Relaxed surfaces of PbTe2Ge (R3m)

Miller indices refer to the conventional cell with roughly a = 4.4 Å, c = 44.4 Å. A slab's termination, or an adsorbate's site, needn't be the most stable one. Unless it was free, the lattice is the bulk crystal's, which may come from another functional.

A (01-18) slab (8 Ge, 8 Pb and 16 Te atoms), relaxed in r2SCAN+rVV10 with the first 16 atoms held:
32
Lattice="4.3622 0 0 0 17.9049 0 0 0 24.2175" pbc="T T F"
Ge 2.181 11.322 10.343
Pb 2.181 15.783 10.333
Te 0 13.575 10.353
Pb 2.181 2.633 10.522
Ge 2.181 7.131 10.537
Te 0 0.442 10.555
Te 0 9.408 10.564
Te 0 5.222 10.761
Ge 0 9.197 13.466
Te 2.181 11.45 13.477
Pb 0 13.658 13.456
Pb 0 0.507 13.645
Ge 0 5.005 13.66
Te 2.181 7.283 13.687
Te 2.181 16.222 13.678
Te 2.181 3.097 13.884
Te 2.181 15.85 7.269
Te 2.181 2.74 7.411
Pb 0 0.096 7.465
Te 2.181 11.56 7.488
Te 2.181 7.411 7.649
Ge 0 13.381 7.601
Pb 0 4.86 7.674
Ge 0 9.21 7.811
Ge 2.181 6.97 16.43
Te 0 9.274 16.374
Te 0 5.159 16.532
Pb 2.181 11.382 16.525
Ge 2.181 2.726 16.623
Te 0 13.947 16.669
Pb 2.181 16.067 16.712
Te 0 0.904 16.791

A (11-20) slab (10 Ge, 10 Pb and 20 Te atoms), relaxed in r2SCAN+rVV10:
40
Lattice="7.5555 0 0 2.5185 14.802 0 0 0 23.1443" pbc="T T F"
Te 4.933 2.277 7.028
Pb 2.611 4.041 7.224
Te 4.914 12.988 7.221
Pb 2.575 14.788 7.235
Te 7.453 6.319 7.276
Te 2.431 9.645 7.417
Ge 5.256 7.712 7.578
Ge 7.787 11.102 7.565
Pb 3.764 0.18 9.199
Te 1.144 2.161 9.213
Pb 6.213 4.08 9.207
Te 3.64 6.138 9.348
Ge 8.83 7.865 9.297
Ge 3.837 11.36 9.252
Te 8.768 13.021 9.368
Te 6.248 9.609 9.456
Pb 0.129 0.073 11.572
Te 4.951 2.253 11.572
Pb 2.562 3.965 11.572
Te 7.443 6.164 11.572
Ge 5.309 7.667 11.572
Te 2.407 9.591 11.572
Ge 7.823 11.072 11.572
Te 4.998 13.143 11.572
Te 6.248 9.609 13.689
Te 3.64 6.138 13.797
Ge 8.83 7.865 13.848
Te 8.768 13.021 13.776
Pb 3.764 0.18 13.946
Te 1.144 2.161 13.931
Pb 6.213 4.08 13.937
Ge 3.837 11.36 13.892
Ge 5.256 7.712 15.567
Ge 7.787 11.102 15.579
Te 2.431 9.645 15.727
Pb 2.611 4.041 15.92
Te 7.453 6.319 15.868
Te 4.914 12.988 15.923
Pb 2.575 14.788 15.91
Te 4.933 2.277 16.116

A (01-18) slab (16 Ge, 16 Pb and 32 Te atoms), relaxed in r2SCAN+rVV10 with the first 16 atoms held:
64
Lattice="4.3622 0 0 0 35.8097 0 0 0 26.9327" pbc="T T F"
Ge 0 9.197 13.466
Te 2.181 11.45 13.477
Pb 0 13.658 13.456
Ge 0 27.101 13.466
Te 2.181 29.355 13.477
Pb 0 31.563 13.456
Pb 0 0.507 13.645
Pb 0 18.412 13.645
Ge 0 5.005 13.66
Te 2.181 7.283 13.687
Te 2.181 16.222 13.678
Ge 0 22.91 13.66
Te 2.181 25.187 13.687
Te 2.181 34.126 13.678
Te 2.181 3.097 13.884
Te 2.181 21.002 13.884
Te 2.181 33.814 7.141
Pb 0 0.244 7.348
Te 2.181 2.813 7.3
Te 2.181 20.451 7.29
Pb 0 22.54 7.333
Te 2.181 29.54 7.339
Te 2.181 25.314 7.398
Ge 0 31.415 7.528
Te 2.181 7.435 7.636
Te 2.181 11.538 7.577
Ge 0 27.145 7.62
Pb 0 5.091 7.705
Ge 0 9.709 7.828
Ge 2.181 25.051 10.12
Ge 2.181 29.305 10.091
Ge 2.181 11.705 10.249
Pb 2.181 33.823 10.156
Pb 2.181 2.769 10.313
Ge 2.181 7.391 10.32
Pb 2.181 20.613 10.258
Te 0 27.365 10.347
Te 0 31.522 10.27
Te 0 0.441 10.412
Te 0 13.688 10.374
Te 0 18.352 10.435
Te 0 23.149 10.388
Pb 2.181 16.085 10.541
Te 0 9.428 10.617
Te 0 5.188 10.809
Ge 2.181 7.275 16.448
Ge 2.181 24.969 16.379
Te 0 27.161 16.362
Pb 2.181 11.88 16.497
Te 0 23.043 16.494
Pb 2.181 29.316 16.485
Ge 2.181 2.691 16.621
Te 0 9.347 16.641
Ge 2.181 20.797 16.582
Te 0 5.315 16.724
Pb 2.181 16.397 16.741
Te 0 31.836 16.701
Pb 2.181 33.947 16.69
Te 0 0.904 16.816
Te 0 18.81 16.845
Te 0 14.071 16.929
Ge 0 5.378 19.306
Pb 0 9.282 19.499
Te 2.181 7.125 19.915

A (0 1 -1 11) slab (8 Ge, 8 Pb and 16 Te atoms), relaxed in r2SCAN+rVV10 with the first 13 atoms held:
32
Lattice="4.3622 0 0 2.1811 20.2724 0 0 0 24.8182" pbc="T T F"
Te 2.181 6.197 10.418
Ge 4.362 8.123 10.495
Te 2.181 10.347 10.852
Pb 4.362 12.532 11.172
Te 2.181 15.031 11.786
Pb 4.362 17.201 12.092
Te 2.181 19.722 12.727
Ge 2.181 1.37 12.799
Te 4.362 3.616 13.176
Ge 2.181 5.541 13.253
Te 4.362 7.766 13.61
Pb 2.181 9.951 13.93
Te 4.362 12.45 14.544
Te 4.362 4.38 7.265
Ge 2.181 6.114 7.627
Te 4.362 8.711 7.738
Ge 2.181 10.46 8.079
Te 4.362 13.083 8.178
Pb 2.181 15.162 8.632
Te 4.362 17.764 8.985
Pb 2.181 19.825 9.533
Te 2.181 2.024 9.873
Ge 4.362 3.817 9.946
Pb 2.181 14.702 14.827
Te 4.362 17.141 15.351
Ge 2.181 19.065 15.413
Te 2.181 1.027 15.757
Ge 4.362 2.885 15.83
Te 2.181 5.126 16.259
Pb 4.362 7.163 16.594
Te 2.181 9.777 17.273
Pb 4.362 11.79 17.497

A (01-15) slab (12 Ge, 12 Pb and 24 Te atoms), relaxed in r2SCAN+rVV10 with the first 18 atoms held:
48
Lattice="8.7243 0 0 2.1811 16.0854 0 0 0 24.849" pbc="T T F"
Ge 2.181 8.758 10.686
Ge 6.543 8.758 10.686
Te 4.362 6.923 11.274
Te 8.724 6.923 11.274
Ge 2.181 4.684 11.69
Ge 6.543 4.684 11.69
Te 4.362 2.856 12.281
Te 8.724 2.856 12.281
Pb 2.181 0.269 12.549
Pb 6.543 0.269 12.549
Te 2.181 14.212 13.006
Te 6.543 14.212 13.006
Pb 4.362 11.654 13.286
Pb 8.724 11.654 13.286
Te 2.181 9.492 13.735
Te 6.543 9.492 13.735
Ge 4.362 7.279 14.163
Ge 8.724 7.279 14.163
Ge 8.711 10.052 7.628
Te 6.658 8.336 7.932
Te 2.099 8.354 7.949
Ge 8.773 6.439 8.517
Ge 4.321 6.011 8.624
Te 2.198 4.3 8.676
Te 6.537 4.299 8.879
Pb 4.354 1.979 9.231
Pb 8.712 1.859 9.257
Te 4.37 15.787 9.416
Te 8.708 15.822 9.43
Pb 6.472 13.33 9.988
Pb 2.235 13.375 9.979
Te 4.345 11.125 10.233
Te 8.725 11.12 10.221
Te 2.187 5.467 14.469
Te 6.533 5.455 14.594
Ge 4.336 3.01 15.084
Ge 8.736 2.981 15.091
Te 2.181 1.262 15.62
Te 6.537 1.282 15.62
Pb 2.182 14.6 16.069
Pb 6.538 14.59 16.055
Te 8.726 12.533 16.493
Te 4.356 12.555 16.559
Pb 6.533 9.898 16.748
Pb 2.195 10.096 16.655
Te 4.328 7.772 17.103
Te 8.757 7.788 17.102
Ge 6.551 6.17 17.228
